Relaxed crystal structures

HoMn2 (P63/mmc), relaxed in r2SCAN:
{"group": "P6_3/mmc", "cell": {"a": 5.498, "c": 9.02}, "sites": [["Ho", "4f", "1/3", "2/3", 0.0622], ["Mn", "2a", 0, 0, 0], ["Mn", "6h", 0.8325, 0.665, 0.25]]}

U2Co3Si (P63/mmc), relaxed in r2SCAN:
{"group": "P6_3/mmc", "cell": {"a": 5.134, "c": 7.396}, "sites": [["U", "4f", "1/3", "2/3", 0.0737], ["Co", "6h", 0.8323, 0.6646, 0.25], ["Si", "2a", 0, 0, 0]]}

U2Co3Ge (P63/mmc), relaxed in r2SCAN:
{"group": "P6_3/mmc", "cell": {"a": 5.196, "c": 7.469}, "sites": [["U", "4f", "1/3", "2/3", 0.0751], ["Co", "6h", 0.8289, 0.6578, 0.25], ["Ge", "2a", 0, 0, 0]]}
